Relaxed structures: Ti2SnN3Br

Films of Ti2SnN3Br with (110) faces were cut to different thicknesses. Each has the bulk's composition, and bare surfaces. Indices refer to the conventional cell of the ordered crystal (P4/mmm). The in-plane lattice was held at the bulk's, and all atoms relaxed.

The (110) surface of Ti2SnN3Br (P4/mmm), 4.3 Å film, relaxed in PBEsol (VASP):
14
Lattice="9.6899 0 0 0 4.3235 0 0 0 15.1618" pbc="T T F"
Sn 4.845 0 5.18
Br 0 2.162 5.977
N 4.845 2.162 6.035
N 3.032 0 6.683
N 6.658 0 6.683
Ti 2.991 2.162 6.653
Ti 6.699 2.162 6.653
Ti 2.991 0 8.508
Ti 6.699 0 8.508
N 3.032 2.162 8.478
N 6.658 2.162 8.478
N 4.845 0 9.126
Br 0 0 9.185
Sn 4.845 2.162 9.981

The (110) surface of Ti2SnN3Br (P4/mmm), 6.5 Å film, relaxed in PBEsol (VASP):
21
Lattice="9.6899 0 0 0 4.3235 0 0 0 17.3236" pbc="T T F"
Sn 4.845 0 5.634
Br 0 2.162 5.786
N 4.845 2.162 6.524
N 2.732 0 6.645
N 6.958 0 6.645
Ti 2.625 2.162 6.719
Ti 7.065 2.162 6.719
Br 0 0 8.662
Ti 2.71 0 8.662
N 4.845 0 8.662
Ti 6.98 0 8.662
N 2.582 2.162 8.662
Sn 4.845 2.162 8.662
N 7.108 2.162 8.662
Ti 2.625 2.162 10.605
Ti 7.065 2.162 10.605
N 2.732 0 10.678
N 6.958 0 10.678
N 4.845 2.162 10.8
Br 0 2.162 11.538
Sn 4.845 0 11.69

The (110) surface of Ti2SnN3Br (P4/mmm), 8.6 Å film, relaxed in PBEsol (VASP):
28
Lattice="9.6899 0 0 0 4.3235 0 0 0 19.4854" pbc="T T F"
Sn 4.845 0 5.518
Br 0 2.162 5.742
N 4.845 2.162 6.449
N 2.778 0 6.705
N 6.912 0 6.705
Ti 2.636 2.162 6.75
Ti 7.053 2.162 6.75
Br 0 0 8.463
Ti 2.538 0 8.616
Ti 7.152 0 8.616
N 2.583 2.162 8.63
Sn 4.845 2.162 8.555
N 7.107 2.162 8.63
N 4.845 0 8.834
N 4.845 2.162 10.651
N 2.583 0 10.855
Sn 4.845 0 10.93
N 7.107 0 10.855
Ti 2.538 2.162 10.869
Ti 7.152 2.162 10.869
Br 0 2.162 11.022
Ti 2.636 0 12.735
Ti 7.053 0 12.735
N 2.778 2.162 12.78
N 6.912 2.162 12.78
N 4.845 0 13.036
Br 0 0 13.743
Sn 4.845 2.162 13.967

The (110) surface of Ti2SnN3Br (P4/mmm), 10.8 Å film, relaxed in PBEsol (VASP):
35
Lattice="9.6899 0 0 0 4.3235 0 0 0 21.6472" pbc="T T F"
Sn 4.845 0 5.548
Br 0 2.162 5.713
N 4.845 2.162 6.45
N 2.765 0 6.728
N 6.925 0 6.728
Ti 2.625 2.162 6.759
Ti 7.065 2.162 6.759
Br 0 0 8.36
Sn 4.845 2.162 8.543
Ti 2.509 0 8.664
Ti 7.181 0 8.664
N 2.585 2.162 8.676
N 7.105 2.162 8.676
N 4.845 0 8.776
N 2.609 0 10.824
Sn 4.845 0 10.824
N 7.081 0 10.824
Br 0 2.162 10.824
Ti 2.472 2.162 10.824
N 4.845 2.162 10.824
Ti 7.217 2.162 10.824
N 4.845 0 12.871
Ti 2.509 0 12.983
Ti 7.181 0 12.983
N 2.585 2.162 12.971
N 7.105 2.162 12.971
Sn 4.845 2.162 13.104
Br 0 0 13.287
N 2.765 0 14.919
N 6.925 0 14.919
Ti 2.625 2.162 14.888
Ti 7.065 2.162 14.888
N 4.845 2.162 15.197
Br 0 2.162 15.935
Sn 4.845 0 16.099
